Relaxed structures: In0.25Ga0.75As0.1875Sb0.8125/In0.1875Al0.8125As0.125Sb0.875 on GaSb(001)

Each layer is strained to the substrate's lattice, and an alloy is one quasirandom cell.

A superlattice of the two layers (Al20As8Ga17In11Sb40), relaxed in r2SCAN:
96
Lattice="8.6394 0 0 0 8.6394 0 0 0 37.1184" pbc="T T T"
Ga 4.348 4.228 0.625
Ga 8.589 4.341 0.638
Ga 4.233 0.052 0.702
In 0.111 8.608 0.769
Sb 2.152 4.383 2.111
Sb 6.47 4.363 2.214
As 2.282 8.572 2.246
Sb 6.387 8.598 2.235
In 2.16 2.103 3.745
Ga 2.21 6.54 3.682
Ga 6.445 6.498 3.776
In 6.496 2.149 3.915
Sb 0.022 6.515 5.251
Sb 4.309 6.494 5.315
Sb 4.271 2.138 5.537
Sb 0.062 2.13 5.581
Ga 4.321 4.375 6.882
Ga 8.638 4.422 6.902
Ga 0.088 8.535 7.002
Ga 4.24 8.575 6.977
Sb 2.185 4.449 8.373
As 2.181 8.498 8.383
Sb 6.449 4.365 8.451
Sb 6.466 8.607 8.466
In 2.168 2.07 9.835
Ga 2.258 6.563 9.928
Ga 6.456 2.162 9.963
Ga 6.357 6.496 10.038
Sb 0.026 6.449 11.369
As 4.272 6.528 11.429
Sb 8.587 2.222 11.505
Sb 4.356 2.134 11.561
Ga 4.29 4.483 12.865
Ga 0.026 4.393 12.986
Ga 4.262 8.493 12.997
In 0.082 8.595 13.115
Sb 6.441 4.477 14.422
Sb 2.202 4.427 14.491
As 2.298 8.515 14.538
Sb 6.367 8.518 14.586
In 2.258 2.056 16.026
In 6.401 2.225 16.054
Ga 2.206 6.573 16.074
Ga 6.455 6.45 16.167
Sb 0.022 6.463 17.62
Sb 0.009 2.205 17.666
Sb 4.318 6.513 17.713
Sb 4.329 2.126 17.877
Al 0.028 4.328 19.209
Al 4.297 4.36 19.253
In 8.54 0.018 19.379
Al 4.433 8.602 19.398
Sb 2.16 4.32 20.801
Sb 6.482 4.331 20.752
Sb 2.253 0.015 20.925
As 6.378 0.02 20.944
Al 6.368 2.127 22.322
Al 6.464 6.546 22.26
Al 2.278 2.207 22.424
Al 2.159 6.449 22.367
Sb 8.62 2.232 23.8
As 4.348 2.251 23.814
Sb 4.342 6.393 23.842
Sb 8.605 6.41 23.835
In 4.325 0.093 25.38
Al 4.339 4.208 25.351
Al 8.624 4.306 25.45
In 0.001 0.012 25.468
Sb 2.194 4.296 26.971
Sb 6.447 4.295 26.975
Sb 2.184 0.008 27.159
Sb 6.461 0.006 27.159
Al 2.178 2.193 28.627
Al 6.465 2.202 28.604
Al 2.192 6.434 28.612
Al 6.454 6.421 28.59
Sb 8.624 2.249 30.119
Sb 8.626 6.384 30.135
Sb 4.339 2.148 30.182
Sb 4.34 6.484 30.194
Al 4.337 4.309 31.695
Al 4.415 0.005 31.779
In 8.545 0.019 31.792
Al 8.618 4.293 31.773
Sb 2.199 4.272 33.245
Sb 2.257 0.024 33.331
As 6.358 0.034 33.329
Sb 6.432 4.289 33.305
Al 6.417 6.592 34.687
Al 6.329 2.054 34.825
Al 2.19 6.441 34.751
Al 2.294 2.177 34.889
Sb 8.624 2.198 36.232
Sb 8.612 6.434 36.17
Sb 4.318 6.484 36.31
As 4.317 2.122 36.355
